Relaxed structures from a DFT study of the Al vacancy on Al/Rh-terminated CsCl-type RhAl(110)

They can include metastable forms and reference structures, such as a clean host or a free molecule. Learned potentials proposed many of the starting structures, and made any amorphous part.

A slab (Al39Rh40), relaxed in r2SCAN with the first 32 atoms held:
79
Lattice="5.9571 -8.4246 0 5.9571 8.4246 0 0 0 23" pbc="T T F"
Al 4.468 -6.318 6.5
Rh 2.978 -4.212 6.5
Rh 5.957 -4.212 6.5
Al 1.489 -2.106 6.5
Al 4.468 -2.106 6.5
Al 7.446 -2.106 6.5
Rh 0 0 6.5
Rh 2.978 0 6.5
Rh 5.957 0 6.5
Rh 8.936 0 6.5
Al 1.489 2.106 6.5
Al 4.468 2.106 6.5
Al 7.446 2.106 6.5
Rh 2.978 4.212 6.5
Rh 5.957 4.212 6.5
Al 4.468 6.318 6.5
Rh 5.957 -6.318 8.606
Al 4.468 -4.212 8.606
Al 7.446 -4.212 8.606
Rh 2.978 -2.106 8.606
Rh 5.957 -2.106 8.606
Rh 8.936 -2.106 8.606
Al 1.489 0 8.606
Al 4.468 0 8.606
Al 7.446 0 8.606
Al 10.425 0 8.606
Rh 2.978 2.106 8.606
Rh 5.957 2.106 8.606
Rh 8.936 2.106 8.606
Al 4.468 4.212 8.606
Al 7.446 4.212 8.606
Rh 5.957 6.318 8.606
Al 4.491 -6.319 10.73
Rh 2.98 -4.215 10.696
Rh 5.961 -4.208 10.695
Rh 8.932 -4.208 10.696
Al 4.468 -2.107 10.703
Al 7.447 -2.105 10.704
Rh 0.004 -0.006 10.696
Rh 2.974 -0.006 10.696
Rh 5.955 0.001 10.696
Rh 8.938 0.001 10.696
Al 1.489 2.106 10.727
Al 4.445 2.105 10.73
Al 7.446 2.106 10.698
Rh 5.955 4.21 10.696
Al 4.468 6.318 10.703
Al 7.446 6.316 10.704
Rh 5.959 -6.32 12.797
Al 4.472 -4.215 12.835
Rh 2.977 -2.117 12.762
Rh 5.959 -2.099 12.762
Rh 8.934 -2.099 12.762
Al 4.463 -0.001 12.835
Al 7.447 0.002 12.828
Al 10.429 -0.001 12.835
Rh 2.977 2.104 12.797
Rh 5.965 2.104 12.765
Rh 8.928 2.104 12.764
Al 4.464 4.209 12.835
Al 7.446 4.207 12.828
Rh 5.959 6.308 12.761
Al 7.447 -4.246 12.854
Al 1.49 0.03 12.855
Rh 5.943 -4.145 14.81
Rh 8.951 -4.145 14.811
Rh 2.996 -0.074 14.811
Rh 5.965 0.011 14.828
Rh 8.928 0.01 14.828
Rh 5.966 4.196 14.828
Rh 8.927 4.197 14.827
Rh 5.94 8.352 14.81
Al 4.497 -6.321 14.921
Al 4.438 2.103 14.921
Al 4.469 -2.11 14.961
Al 7.446 -2.072 14.953
Al 7.447 2.103 14.963
Al 4.468 6.315 14.961
Al 7.446 6.28 14.952
